Relaxed structures: amorphous SiO2/HfO2 with an oxide layer of 75% Tb and 25% Sr

Each slab has the added oxide between SiO2 below and HfO2 above. Learned potentials melted, quenched and relaxed it. DFT then relaxed only its middle, for up to 12 steps.

A slab (Hf24O107Si24Sr2Tb6), relaxed in r2SCAN:
163
Lattice="10.5 0 0 0 10.5 0 0 0 29" pbc="T T F"
O 5.676 0.878 5.117
O 5.989 3.707 5.249
O 4.788 8.552 5.332
O 7.83 5.786 5.524
O 5.156 6.067 5.879
Si 5.198 10.013 5.936
Si 5.959 2.256 5.999
Si 6.423 5.077 6.025
O -0.001 6.681 5.971
O 2.629 6.923 6.011
Si 4.192 7.309 6.239
O 2.158 2.069 6.393
O 1.403 4.589 6.388
Si 8.938 6.659 6.379
O 8.448 8.192 6.372
O 8.978 0.225 6.607
O 7.445 2.252 6.622
O 3.774 10.405 6.605
Si 1.363 6.176 6.711
O 10.113 2.678 6.915
O 6.44 9.789 6.957
O 4.737 2.256 7.099
Si 1.163 3.161 7.075
Si 3.377 1.341 7.189
Si 8.837 1.728 7.219
Si 8.029 9.513 7.165
O 6.666 4.734 7.619
O 4.245 7.67 7.836
O 8.926 6.031 7.889
O 1.363 6.406 8.339
O 6.693 7.176 8.46
O 1.645 3.34 8.63
Si 7.486 5.762 8.573
O 2.813 1.052 8.686
O 8.643 1.626 8.827
O 8.263 9.516 8.775
Si 5.213 7.354 9.077
O 4.693 5.851 9.522
Si 8.706 0.245 9.745
Si 2.483 2.488 9.671
Si 1.289 6.233 9.945
O 7.781 5.12 10.027
O 3.87 3.243 10.073
O 10.26 5.902 10.216
O 5.016 8.461 10.249
Sr 2.541 9.53 10.223
O 2.207 4.997 10.439
O 10.179 10.319 10.36
Si 3.846 4.87 10.542
O 1.43 2.092 10.826
O 1.888 7.456 10.759
O 7.644 0.422 10.926
Si 9.087 5.187 11.024
O 9.632 3.678 11.408
Si 0.252 2.601 11.913
Si 5.222 8.685 11.915
O 4.189 5.349 12.001
Si 10.49 10.224 12.023
O 5.347 10.361 12.046
O 8.69 6.205 12.219
Si 6.796 0.714 12.269
O 6.268 2.261 12.26
O 9.999 1.251 12.435
O 1.571 10.181 12.36
O 9.707 8.888 12.504
O 6.344 7.847 12.586
O 3.746 8.584 12.585
O 3.736 2.657 12.963
Tb 2.695 6.598 13.044
O 1.091 3.275 13.093
O 0.563 6.649 13.15
Si 9.622 7.322 13.074
Si 5.322 2.914 13.414
Tb 3.502 0.202 13.639
O 7.434 0.228 13.626
Si 2.451 3.176 13.965
O 5.799 4.331 13.971
O 2.759 4.707 14.362
Tb 6.634 6.77 14.513
O 8.87 7.319 14.495
O 5.433 1.93 14.755
O 2.431 1.828 14.892
O 4.289 6.899 15.514
O 4.464 10.056 15.479
Tb 6.758 0.129 15.683
O 7.597 5.14 15.652
Tb 9.79 5.711 15.921
O 1.298 6.75 15.944
Hf 6.17 3.767 15.992
O 6.695 8.327 16.114
O 0.893 4.052 16.207
Hf 2.791 5.505 16.33
O 4.221 3.766 16.4
Tb 3.693 1.603 16.774
O 7.199 2.188 16.754
Hf 4.533 8.359 17.015
O 9.225 7.112 17.622
Sr 0.801 8.512 17.552
O 3.018 9.774 17.707
O 9.002 9.849 17.75
O 5.997 9.945 17.813
O 6.398 4.42 17.96
O 9.474 4.554 17.968
O 3.153 7.028 17.953
O 1.923 1.727 18.123
Hf 0.792 3.398 18.061
O 2.443 4.581 18.122
Hf 7.624 8.314 18.124
O 5.733 7.32 18.341
Hf 7.986 3.147 18.448
O 9.772 2.059 18.541
O 4.372 1.534 18.962
Hf 2.663 0.299 19.418
Hf 9.308 0.344 19.449
Hf 6.113 5.698 19.496
Hf 9.552 5.974 19.49
O 0.74 7.043 19.51
Hf 5.876 0.397 19.563
O 7.517 1.621 19.61
Hf 2.448 5.905 19.553
O 7.801 6.97 19.708
O 0.727 10.079 19.822
O 0.734 4.474 19.971
O 4.287 5.03 20.034
O 7.675 9.594 19.967
O 7.812 4.442 20.05
O 4.266 9.685 20.095
O 2.499 0.45 21.659
O 5.999 0.454 21.66
O 9.491 0.455 21.66
O 2.5 5.7 21.658
O 5.997 5.703 21.658
O 9.491 5.704 21.659
O 2.503 3.174 21.85
O 6.004 3.177 21.856
O 9.503 3.178 21.856
O 2.504 8.425 21.852
O 6.004 8.427 21.856
O 9.502 8.429 21.856
Hf 0.753 4.291 22.142
Hf 4.253 4.292 22.143
Hf 7.752 4.294 22.145
Hf 0.754 9.541 22.143
Hf 4.254 9.541 22.144
Hf 7.752 9.544 22.147
Hf 2.503 1.705 23.243
Hf 6.003 1.706 23.246
Hf 9.502 1.708 23.245
Hf 2.504 6.954 23.241
Hf 6.004 6.954 23.244
Hf 9.502 6.957 23.244
O 0.75 0.412 23.613
O 4.254 0.411 23.615
O 7.748 0.415 23.62
O 0.75 5.662 23.611
O 4.253 5.66 23.614
O 7.748 5.664 23.617
O 0.756 2.853 23.669
O 4.251 2.853 23.67
O 7.754 2.856 23.671
O 0.756 8.102 23.668
O 4.253 8.102 23.67
O 7.755 8.105 23.672

A slab (Hf24O107Si24Sr2Tb6), relaxed in r2SCAN:
163
Lattice="10.5 0 0 0 10.5 0 0 0 29" pbc="T T F"
O 1.223 1.496 5.24
O 0.797 4.043 5.233
O 8.543 4.627 5.209
O 10.306 6.548 5.231
O 3.434 2.932 5.524
O 5.775 4.204 5.47
O 0.224 9.252 5.568
Si 10.056 5 5.713
Si 1.808 2.898 5.849
Si 1.114 0.074 6.021
Si 7.151 4.893 6.033
O 6.842 6.506 6.065
O 2.092 7.518 6.061
Si 0.482 7.724 6.113
O 2.669 10.062 6.074
Si 4.738 3.371 6.427
O 4.549 8.046 6.371
Si 3.081 8.616 6.709
Si 5.918 7.465 7.002
O 5.706 2.26 7.197
O 10.038 4.964 7.344
O 0.391 0.531 7.389
O 1.788 3.089 7.486
O 7.397 4.171 7.479
O 6.677 8.809 7.484
O 8.363 1.619 7.574
O 4.088 4.281 7.623
O 0.072 7.45 7.688
Si 7.131 2.637 7.964
Si 9.507 0.617 8.197
O 1.87 5.605 8.348
O 5.611 6.534 8.294
O 2.691 8.867 8.274
O 8.942 9.605 8.301
Si 2.647 4.184 8.359
Si 0.286 5.98 8.369
Si 7.537 9.067 8.829
O 6.654 10.251 9.534
O 7.032 2.728 9.579
Si 6.489 6.431 9.651
O 9.65 0.939 9.768
O 4.129 1.066 9.787
O 3.249 3.889 9.822
O 7.529 7.73 9.755
O 7.592 5.266 9.877
Si 2.837 8.868 9.915
O 1.375 2.066 9.981
O 10.492 6.105 9.975
O 4.439 8.987 10.174
O 9.519 3.447 10.286
Si 5.238 10.431 10.335
Si 7.92 3.751 10.489
Si 2.686 1.27 10.563
O 2.132 7.543 10.568
Si 10.369 2.079 10.655
O 2.184 10.196 10.663
O 5.562 6.467 10.955
Si 1.153 6.374 11.143
Si 3.072 3.911 11.417
O 1.858 4.978 11.61
O 5.583 0.266 11.835
O 2.981 2.33 11.83
O 7.55 3.859 12.021
O 10.406 1.814 12.225
O 4.361 4.52 12.242
Sr 8.272 6.517 12.15
Si 4.948 6.103 12.431
O 0.264 6.777 12.434
O 3.867 7.097 12.976
O 6.22 5.933 13.419
Tb 6.074 3.349 13.643
Tb 5.84 10.2 13.845
O 7.665 8.601 14.029
Si 0.151 6.713 14.138
O 7.335 1.566 14.205
O 4.635 1.838 14.264
Tb 10.357 1.59 14.36
O 9.195 6.014 14.387
O 10.361 8.336 14.361
O 3.81 9.723 14.614
O 1.477 6.128 14.796
Si 8.959 8.864 14.982
Tb 3.37 7.606 15.086
O 1.764 1.743 15.28
O 9.156 10.451 15.355
Tb 7.123 6.38 15.495
Hf 3.591 0.974 15.627
O 6.159 4.329 15.566
O 5.816 0.23 16.115
Hf 7.633 1.247 16.104
O 9.317 2.65 16.107
O 5.471 7.821 16.131
O 1.946 8.544 16.34
O 8.658 8.109 16.403
Sr 1.956 3.934 16.572
O 3.903 2.401 17.226
O 3.673 5.399 17.508
O 7.164 2.511 17.647
Tb 5.41 3.969 17.629
O 7.54 5.293 17.62
Hf 5.544 9.213 17.619
O 3.671 10.419 17.621
O 0.068 4.848 17.697
Hf 8.925 3.728 17.797
O 7.539 10.445 17.791
O 0.224 9.98 18.035
Hf 2.163 9.028 18.129
Hf 8.929 8.998 18.26
O 4.064 8.101 18.586
O 6.951 8.068 18.612
O 1.808 2.193 18.886
O 1.674 7.311 19.028
Hf 3.685 1.363 19.122
O 9.209 2.229 19.119
Hf 3.578 6.27 19.248
O 9.307 7.337 19.261
Hf 0.321 1.006 19.398
Hf 7.093 1.245 19.384
Hf 0.303 5.906 19.372
Hf 7.407 6.306 19.369
O 5.398 2.433 19.483
O 5.522 5.415 19.64
O 5.559 10.375 19.612
O 8.939 4.875 19.825
O 2.046 4.967 19.881
O 2.097 10.337 19.856
O 8.929 10.265 19.905
O 0.251 0.973 21.47
O 3.758 0.97 21.465
O 7.263 0.97 21.465
O 0.261 6.225 21.479
O 3.767 6.224 21.471
O 7.262 6.223 21.474
O 0.259 3.699 21.668
O 3.762 3.696 21.656
O 7.261 3.695 21.665
O 0.257 8.945 21.671
O 3.758 8.944 21.664
O 7.261 8.942 21.666
Hf 5.51 10.058 21.948
Hf 2.012 4.815 21.955
Hf 5.512 4.814 21.953
Hf 9.009 4.815 21.961
Hf 2.007 10.062 21.954
Hf 9.007 10.062 21.954
Hf 3.76 2.227 23.047
Hf 0.258 2.227 23.055
Hf 7.258 2.222 23.051
Hf 0.259 7.478 23.064
Hf 3.76 7.476 23.058
Hf 7.259 7.475 23.061
O 2.007 0.935 23.422
O 5.51 0.931 23.417
O 9.005 0.932 23.428
O 2.018 6.183 23.429
O 5.511 6.18 23.43
O 9.008 6.182 23.436
O 2.013 3.375 23.477
O 5.506 3.373 23.477
O 9.007 3.374 23.485
O 2.009 8.626 23.485
O 5.509 8.624 23.481
O 9.007 8.626 23.489

A slab (Hf24O107Si24Sr2Tb6), relaxed in r2SCAN:
163
Lattice="10.5 0 0 0 10.5 0 0 0 29" pbc="T T F"
O 4.267 8.167 5.109
O 4.216 2.88 5.238
O 5.078 5.465 5.163
O 3.462 0.288 5.352
O 9.48 2.924 5.549
O 1.594 2.156 5.631
O 6.843 3.628 5.602
O 1.657 8.867 5.748
Si 5.203 6.975 5.788
Si 3.172 1.799 5.909
Si 5.261 3.991 5.863
O 6.788 7.422 5.891
Si 3.259 9.254 5.859
O 10.28 0.239 5.985
O 8.656 5.58 6.072
O 9.494 8.159 6.12
Si 0.085 1.847 6.181
Si 8.335 3.964 6.176
Si 0.212 9.227 6.472
Si 8.275 7.118 6.553
O 4.516 6.729 7.228
O 3.715 9.208 7.43
O 3.427 1.845 7.519
O 4.916 3.97 7.475
O 0.013 2.103 7.782
O 8.313 3.641 7.757
O 0.502 9.185 8.09
O 8.092 7.309 8.173
Si 3.869 7.798 8.228
Si 4.4 2.756 8.448
Si 9.313 2.744 8.65
O 2.362 7.375 8.656
O 5.733 1.923 8.843
O 8.351 1.553 9.224
Si 1.014 8.107 9.199
O 10.371 6.965 9.395
Si 8.769 6.865 9.55
O 4.684 8.272 9.579
O 3.587 2.995 9.818
Si 6.846 1.368 9.877
O 10.156 3.396 9.893
O 6.457 10.253 9.995
O 8.268 5.399 10.13
O 3.85 0.267 10.291
Si 5.031 9.636 10.436
O 1.209 8.812 10.65
Si 3.312 1.719 10.819
O 1.628 1.638 10.883
O 8.13 7.625 10.887
Si 0.422 2.726 11.135
O 6.703 2.101 11.251
Si 7.778 6.14 11.531
O 9.788 1.807 11.945
O 6.239 5.717 11.889
O 5.09 9.211 12.036
O 1.021 3.75 12.219
Si 0.85 8.768 12.236
O 3.764 2.021 12.311
O 9.918 9.597 12.474
O 8.629 5.707 12.81
Sr 7.594 3.304 12.862
O 0.957 7.333 12.914
Si 9.529 0.586 12.984
O 1.91 9.798 13.035
O 3.933 5.761 13.229
Si 5.487 5.946 13.344
O 7.983 0.764 13.468
Tb 2.023 1.825 13.497
Tb 1.848 5.326 13.542
Si 5.251 8.859 13.585
O 6.055 7.454 13.808
O 10.436 0.919 14.303
O 6.254 5.009 14.447
O 3.838 8.609 14.358
Si 2.558 9.564 14.53
O 5.997 9.954 14.538
Si 7.008 0.715 14.793
O 1.866 3.424 14.868
Tb 8.592 6.238 14.92
O 2.865 0.515 15.116
O 6.289 2.137 15.063
O 8.599 3.785 15.306
O 0.224 5.704 15.288
O 1.454 8.816 15.504
O 8.792 8.243 15.897
Tb 10.044 10.092 16.009
O 7.888 0.292 16.072
Tb 0.134 3.442 16.146
Hf 6.706 3.912 16.141
O 2.841 5.909 16.166
Hf 1.276 7.005 16.384
O 7.616 5.63 16.903
Tb 7.029 8.891 17.136
O 10.255 1.373 17.203
Sr 3.636 1.813 17.159
O 4.936 4.076 17.374
O 5.163 10.279 17.834
O 7.242 3.054 17.941
O 2.013 3.856 17.928
O 10.421 6.829 17.856
O 5.021 7.425 17.951
Hf 3.454 5.336 18.055
O 2.361 10.424 18.092
O 2.386 7.391 18.171
O 9.755 3.855 18.279
Hf 8.786 1.815 18.525
Hf 8.832 5.75 18.579
Hf 3.743 8.977 18.573
O 7.77 10.48 18.657
O 7.71 7.582 18.849
O 4.944 2 19.487
O 0.019 9.099 19.525
Hf 6.07 3.613 19.564
O 4.908 5.313 19.649
Hf 1.158 0.27 19.678
Hf 6.08 0.381 19.66
Hf 0.932 3.738 19.681
Hf 6.025 7.011 19.706
Hf 0.934 7.314 19.687
O 10.253 1.824 19.858
O 2.309 5.437 19.989
O 5.283 8.966 20.044
O 7.455 5.313 20.056
O 10.251 5.633 20.08
O 7.472 2.027 20.207
O 2.229 2.052 20.159
O 2.506 8.971 20.219
O 1.195 0.22 21.787
O 6.444 0.217 21.788
O 1.194 3.718 21.789
O 6.442 3.719 21.789
O 1.194 7.219 21.786
O 6.445 7.215 21.786
O 3.722 0.219 21.988
O 8.974 0.216 21.987
O 3.722 3.722 21.987
O 8.972 3.713 21.988
O 3.723 7.219 21.985
O 8.973 7.216 21.985
Hf 2.612 1.97 22.272
Hf 7.861 1.964 22.273
Hf 2.611 5.471 22.272
Hf 7.862 5.465 22.271
Hf 2.612 8.968 22.272
Hf 7.863 8.967 22.272
Hf 5.197 0.217 23.374
Hf 10.45 0.214 23.375
Hf 5.197 3.719 23.375
Hf 10.448 3.713 23.374
Hf 5.2 7.217 23.373
Hf 10.447 7.215 23.373
O 1.246 1.966 23.745
O 6.492 1.966 23.744
O 1.246 5.469 23.745
O 6.496 5.47 23.746
O 1.246 8.966 23.745
O 6.494 8.97 23.743
O 4.052 1.971 23.8
O 9.304 1.964 23.799
O 4.055 5.471 23.799
O 9.305 5.465 23.797
O 4.054 8.967 23.799
O 9.304 8.965 23.799

A slab (Hf24O107Si24Sr2Tb6), relaxed in r2SCAN:
163
Lattice="10.5 0 0 0 10.5 0 0 0 29" pbc="T T F"
O 6.141 0.869 5.107
O 4.824 8.987 5.228
O 6.362 3.542 5.334
O 5.346 5.989 5.285
O 8.602 1.873 5.394
O 3.577 0.885 5.728
Si 7.016 2.098 5.734
Si 4.957 0.007 5.835
O 0.947 1.643 5.868
O 10.083 3.88 5.857
O 9.335 6.486 5.918
Si 5.143 7.518 5.895
O 1.465 5.712 5.962
Si 9.977 2.309 6.203
Si 5.979 4.816 6.264
Si 10.425 5.354 6.413
O 6.708 7.78 6.375
Si 2.174 0.802 6.548
O 1.809 9.721 6.52
Si 7.979 6.825 6.793
O 3.753 7.246 6.758
O 7.331 5.355 6.983
Si 2.366 6.455 7.112
O 6.782 2.084 7.347
O 5.356 10.391 7.433
O 5.014 4.557 7.544
O 9.706 1.882 7.749
O 1.222 7.476 7.658
Si 1.21 9.049 7.867
O 10.347 5.186 8.029
O 2.41 1.189 8.144
O 8.545 7.534 8.113
O 10.334 9.829 8.143
Si 6.513 0.741 8.204
O 2.702 5.34 8.239
O 7.905 10.429 8.222
Si 9.359 0.531 8.584
Si 4.13 4.897 8.86
Si 3.672 1.693 9.242
O 2.168 9.267 9.17
O 5.335 1.285 9.318
O 3.8 3.335 9.461
Si 10.162 4.914 9.612
Si 8.604 7.379 9.732
O 9.036 3.703 9.834
O 4.813 5.811 9.976
O 9.433 0.906 10.165
O 9.772 6.378 10.167
O 7.271 6.607 10.191
O 8.953 8.816 10.433
O 3.004 0.947 10.53
O 0.863 4.459 10.604
Si 2.332 9.922 10.653
Si 8.927 2.491 10.921
Si 5.863 6.621 10.988
O 0.794 9.963 11.235
Si 9.708 10.005 11.234
O 5.563 8.123 11.325
O 7.51 2.116 11.441
O 3.204 9.103 11.658
O 10.136 2.581 11.955
Si 0.425 4.018 12.145
Sr 5.272 2.808 12.238
O 5.942 5.673 12.35
O 9.067 10.422 12.584
O 5.757 0.477 12.672
O 1.758 3.567 12.927
O 9.916 4.979 12.888
Hf 4.8 9.221 12.898
O 3.618 5.283 13.54
Hf 7.529 0.771 13.582
Si 5.081 5.98 13.831
O 7.045 2.833 13.94
O 4.847 7.544 13.976
Si 2.764 4.014 14.148
Tb 8.058 5.154 14.164
O 3.452 10.038 14.155
O 3.761 2.746 14.335
O 7.081 9.406 14.309
O 5.951 5.203 14.912
O 8.269 7.102 15.074
O 8.78 1.372 15.289
Sr 1.353 8.993 15.28
Hf 3.694 0.989 15.422
Si 7.979 8.625 15.434
O 1.902 4.365 15.455
O 5.762 1.137 15.613
O 9.445 9.339 15.618
O 1.714 1.048 15.843
Tb 0.223 2.715 15.943
O 8.831 4.07 15.902
Hf 7.223 2.531 15.991
O 7.346 9.086 16.941
O 3.498 9.789 16.87
Hf 9.198 10.33 17.411
O 6.513 3.617 17.512
Tb 2.106 5.518 17.487
O 0.35 6.859 17.492
O 0.623 9.457 17.527
O 3.824 1.563 17.625
Tb 5.616 0.045 17.684
O 7.601 1.293 17.677
O 0.047 1.41 17.749
O 3.986 6.735 17.654
O 0.552 3.946 17.85
Tb 9.136 5.454 17.755
O 7.124 6.265 17.804
Hf 2.078 0.275 18.002
O 3.626 4.179 18.207
Hf 5.439 5.293 18.247
O 9.144 9.23 19.045
Tb 7.31 7.929 19.187
Hf 0.365 7.996 19.186
O 5.374 9.063 19.175
Hf 4.012 2.64 19.344
Hf 7.264 2.631 19.311
O 8.857 3.872 19.259
Hf 3.793 7.893 19.32
Hf 0.007 2.665 19.37
O 2.25 9.273 19.392
O 2.03 1.687 19.635
O 5.595 1.308 19.676
O 2.018 6.62 19.676
O 9.258 6.687 19.706
O 5.634 3.889 19.781
O 5.414 6.55 19.837
O 9.009 1.405 19.855
O 0.305 2.53 21.435
O 3.798 2.533 21.433
O 7.306 2.53 21.431
O 0.303 7.779 21.43
O 3.798 7.782 21.43
O 7.306 7.78 21.427
O 0.308 0.003 21.624
O 3.806 0.007 21.623
O 7.308 0.005 21.625
O 0.309 5.252 21.625
O 3.806 5.256 21.624
O 7.308 5.254 21.619
Hf 2.056 1.124 21.917
Hf 5.558 1.122 21.916
Hf 9.058 1.121 21.917
Hf 2.056 6.373 21.916
Hf 5.559 6.372 21.911
Hf 9.059 6.371 21.912
Hf 0.308 3.786 23.018
Hf 3.806 3.789 23.016
Hf 7.309 3.788 23.012
Hf 0.307 9.035 23.014
Hf 3.806 9.038 23.014
Hf 7.307 9.034 23.012
O 2.056 2.497 23.389
O 5.556 2.497 23.384
O 9.057 2.494 23.387
O 2.059 4.939 23.446
O 5.56 4.937 23.439
O 9.056 4.937 23.441
O 2.054 7.746 23.385
O 5.557 7.745 23.379
O 9.056 7.743 23.382
O 2.058 10.188 23.443
O 5.557 10.186 23.442
O 9.058 10.184 23.444

A slab (Hf24O107Si24Sr2Tb6), relaxed in r2SCAN:
163
Lattice="10.5 0 0 0 10.5 0 0 0 29" pbc="T T F"
O 1.266 4.502 5.106
O 0.423 7.21 5.215
O 9.204 5.132 5.283
O 2.024 1.841 5.432
O 6.231 4.824 5.471
O 7.524 7.031 5.54
O 1.295 9.807 5.5
O 6.347 9.361 5.621
Si 0.225 5.643 5.671
O 9.134 9.117 5.655
O 3.734 3.728 5.815
Si 2.143 3.384 5.935
Si 7.704 5.474 5.878
Si 0.193 8.676 5.94
O 3.873 10.435 6.024
Si 7.675 8.526 6.102
Si 2.305 0.413 6.165
Si 4.957 4.532 6.5
Si 5.14 9.681 6.697
O 4.251 5.845 7.138
O 0.579 5.734 7.265
O 7.866 5.01 7.426
O 4.654 8.32 7.436
O 1.551 3.405 7.477
O 0.396 8.59 7.531
O 2.048 0.667 7.749
O 5.615 3.677 7.717
O 7.579 8.41 7.727
O 5.914 10.472 7.898
O 7.849 2.363 8.166
Si 7.139 3.821 8.246
Si 4.088 7.032 8.226
Si 1.022 4.642 8.389
O 2.556 7.418 8.576
Si 7.001 9.549 8.721
Si 1.189 8.236 8.88
O 8.386 10.384 8.897
Si 2.514 0.214 9.254
Si 8.637 1.426 9.291
O 2.239 4.902 9.421
O 10.101 2.026 9.534
O 10.187 4.85 9.478
O 4.934 6.691 9.534
O 3.858 9.771 9.452
O 1.396 9.624 9.7
O 7.106 4.205 9.854
O 0.267 7.382 9.893
O 2.85 1.461 10.197
O 6.388 9.229 10.171
Si 10.286 6.079 10.64
Si 4.863 9.564 10.691
O 7.961 1.603 10.767
Si 2.321 4.887 11.054
Si 4.712 6.654 11.145
O 5.061 2.966 11.164
Tb 9.342 3.29 11.196
Si 6.271 4.053 11.283
Si 3.73 2.032 11.472
O 3.256 6.092 11.511
O 4.836 0.38 11.615
O 2.625 3.428 11.589
O 0.847 5.317 11.633
O 9.005 6.292 11.598
O 4.615 8.223 11.609
O 5.776 5.569 11.667
O 7.368 3.634 12.376
Sr 7.27 0.254 12.605
O 3.251 1.57 12.969
O 10.078 2.938 13.182
Si 8.796 6.882 13.2
O 7.378 7.734 13.245
O 9.98 8.039 13.365
Tb 1.752 2.977 13.797
O 2.142 8.022 13.834
Tb 3.485 10.175 14.035
O 2.955 4.661 14.128
O 5.671 9.452 14.14
O 1.089 10.302 14.114
O 8.731 5.668 14.211
Si 0.706 8.725 14.24
O 4.928 6.917 14.307
Tb 8.354 3.428 14.39
Si 6.194 7.901 14.419
O 7.542 1.357 14.742
Hf 2.974 6.446 14.8
O 0.986 5.815 15.74
O 4.113 0.69 15.79
O 0.348 8.55 15.818
O 1.486 2.688 15.921
O 6.894 8.007 15.894
Tb 6.425 10.457 16.075
O 9.299 3.104 16.422
Sr 0.307 0.585 16.489
O 3.155 7.301 16.578
Hf 0.57 4.137 16.846
Hf 0.478 7.179 17.301
O 6.008 1.818 17.361
O 8.528 0.355 17.648
Hf 7.871 2.359 17.683
Tb 7.532 6.774 17.713
Hf 4.075 1.221 17.81
O 7.006 4.267 17.846
O 9.607 5.581 17.783
O 2.246 0.335 17.93
O 5.156 9.977 17.858
O 2.019 5.357 18.045
O 9.432 8.198 18.089
O 5.363 6.207 18.215
Hf 3.456 6.868 18.477
O 0.604 3.25 18.702
O 1.627 7.991 18.711
O 3.945 3.156 18.849
Hf 5.625 4.562 19.31
O 7.204 8.312 19.251
Hf 8.855 9.718 19.346
O 8.529 2.707 19.455
Hf 2.156 4.11 19.625
Hf 9.225 4.516 19.611
Hf 2.178 9.724 19.578
O 3.899 8.34 19.742
Hf 5.637 9.441 19.68
O 0.261 10.394 19.947
O 3.905 0.425 20.008
O 7.427 5.483 20.038
O 7.238 0.243 20.099
O 3.775 5.465 20.063
O 0.467 5.377 20.181
O 2.11 4.324 21.716
O 5.613 4.316 21.72
O 9.11 4.319 21.717
O 2.105 9.57 21.716
O 5.611 9.567 21.722
O 9.101 9.57 21.72
O 2.11 1.595 21.918
O 5.611 1.591 21.925
O 9.108 1.595 21.92
O 2.108 6.847 21.902
O 5.607 6.841 21.91
O 9.105 6.844 21.906
Hf 0.357 0.48 22.206
Hf 3.858 0.48 22.212
Hf 7.359 0.478 22.213
Hf 0.357 5.729 22.195
Hf 3.856 5.728 22.2
Hf 7.357 5.725 22.2
Hf 2.11 3.066 23.302
Hf 5.612 3.063 23.307
Hf 9.112 3.066 23.304
Hf 2.106 8.311 23.296
Hf 5.608 8.308 23.3
Hf 9.106 8.309 23.299
O 0.361 1.914 23.733
O 3.859 1.914 23.739
O 7.362 1.912 23.741
O 0.359 4.355 23.668
O 3.857 4.354 23.672
O 7.362 4.353 23.675
O 0.358 7.159 23.722
O 3.855 7.159 23.726
O 7.357 7.157 23.727
O 0.353 9.6 23.671
O 3.853 9.598 23.674
O 7.356 9.597 23.68

A slab (Hf24O107Si24Sr2Tb6), relaxed in r2SCAN:
163
Lattice="10.5 0 0 0 10.5 0 0 0 29" pbc="T T F"
O 4.432 2.27 5.081
O 1.666 3.479 5.198
O 6.175 0.134 5.367
O 9.395 3.806 5.426
O 7.003 2.709 5.499
Si 5.783 1.675 5.808
Si 3.135 2.977 5.814
O 8.606 9.774 5.75
O 7.207 5.324 6.041
O 6.801 7.912 6.023
Si 0.353 3.848 6.149
O 0.163 8.031 6.073
Si 7.929 3.869 6.152
Si 7.053 9.508 6.193
O 0.58 0.2 6.307
O 3.737 4.37 6.379
O 2.503 6.864 6.526
Si 10.016 9.482 6.49
O 2.725 1.775 6.82
O 0.433 5.36 6.766
Si 6.63 6.561 6.928
Si 0.928 6.899 6.979
Si 3.577 5.791 7.125
O 5.041 6.431 7.217
Si 1.262 1.297 7.309
O 0.365 2.667 7.296
O 5.627 1.62 7.443
O 8.175 3.65 7.738
O 6.676 9.743 7.766
O 9.646 9.429 8.058
O 7.392 6.573 8.373
Si 6.426 0.661 8.5
O 0.65 7.372 8.534
O 2.892 5.455 8.557
O 1.536 0.612 8.738
O 7.923 1.244 8.763
Si 8.489 2.688 9.053
Si 10.184 8.53 9.265
O 9.947 2.128 9.69
O 5.566 0.595 9.876
Si 7.995 6.539 9.909
Si 0.506 0.901 9.96
Si 3.049 5.942 10.08
O 8.973 7.837 10.052
O 7.502 3.257 10.195
O 0.041 9.812 10.348
O 3.05 7.487 10.445
O 4.461 5.285 10.583
O 1.846 5.032 10.693
O 8.938 5.393 10.657
O 6.719 6.624 10.859
O 1.235 1.302 11.327
Si 5.318 0.571 11.518
Si 5.592 5.717 11.632
Si 7.11 3.102 11.762
O 3.798 1.148 11.931
O 6.469 1.654 12.092
O 5.474 9.604 12.129
O 6.131 4.292 12.188
Si 1.816 4.815 12.281
Si 9.161 5.007 12.262
Si 2.374 1.751 12.471
Tb 3.507 8.161 12.489
O 2.449 3.349 12.626
O 8.5 3.49 12.562
O 0.217 4.81 12.642
Tb 10.493 10.141 12.844
O 5.221 6.664 12.851
O 2.478 6.057 13.025
O 1.427 8.734 13.115
O 8.586 6.072 13.332
O 1.591 1.092 13.738
Tb 6.865 8.01 13.912
O 8.808 9.421 14.004
Sr 0.593 6.886 14.352
O 4.687 8.459 14.448
O 6.715 6.456 15.432
Tb 8.137 4.826 15.51
O 10.486 4.808 15.631
O 3.76 0.328 15.662
O 2.369 5.901 15.802
Si 4.505 9.431 15.768
Sr 7.956 0.817 15.89
Tb 1.729 1.21 16.028
Tb 4.527 6.372 15.982
O 6.844 3.198 16.071
O 2.439 3.301 16.115
Si 1.487 4.644 16.223
O 6.142 9.362 16.208
O 10.095 2.054 16.359
O 3.428 8.373 16.47
O 4.7 4.649 17.732
O 8.393 4.564 17.759
O 1.27 4.573 17.876
O 1.214 9.901 17.862
O 8.386 9.856 17.923
O 5.051 7.187 17.984
O 8.137 2.02 18.11
O 4.777 2.077 18.079
Hf 9.95 3.119 18.088
Hf 6.481 3.317 18.059
O 8.37 7.347 18.06
O 1.178 7.36 18.149
O 1.468 2.055 18.156
Hf 3.135 3.336 18.34
Hf 6.57 8.658 18.28
O 4.72 9.707 18.273
Hf 2.919 8.655 18.414
Hf 10.015 8.613 18.496
Hf 4.858 5.943 19.538
Hf 8.318 5.899 19.496
Hf 1.267 0.701 19.619
Hf 4.797 0.716 19.617
Hf 8.255 0.695 19.614
O 6.561 4.785 19.56
Hf 1.238 5.913 19.575
O 3.039 4.821 19.715
O 10.045 4.786 19.675
O 6.602 10.029 19.784
O 10.022 2.067 19.909
O 10.046 10.021 19.902
O 2.923 10.094 19.871
O 3.1 2.116 20.05
O 6.511 2.058 20.02
O 3.103 7.328 19.971
O 6.561 7.325 20.009
O 10.016 7.317 20.068
O 1.296 0.932 21.69
O 4.797 0.936 21.69
O 8.304 0.932 21.691
O 1.295 6.182 21.691
O 4.794 6.185 21.689
O 8.303 6.183 21.691
O 1.295 3.46 21.887
O 4.792 3.463 21.883
O 8.293 3.461 21.888
O 1.292 8.71 21.89
O 4.792 8.712 21.887
O 8.289 8.709 21.889
Hf 3.043 2.349 22.174
Hf 10.044 2.347 22.174
Hf 6.542 2.35 22.175
Hf 3.041 7.6 22.176
Hf 6.54 7.599 22.177
Hf 10.041 7.597 22.177
Hf 1.295 4.934 23.275
Hf 4.793 4.935 23.274
Hf 8.296 4.934 23.275
Hf 1.293 10.185 23.276
Hf 4.793 10.185 23.275
Hf 8.293 10.184 23.276
O 3.042 0.979 23.647
O 6.545 0.979 23.645
O 10.045 0.977 23.648
O 3.043 6.23 23.648
O 6.544 6.228 23.646
O 3.045 3.788 23.7
O 6.541 3.789 23.699
O 10.044 3.788 23.698
O 10.045 6.228 23.65
O 3.043 9.039 23.701
O 6.539 9.038 23.703
O 10.04 9.037 23.7
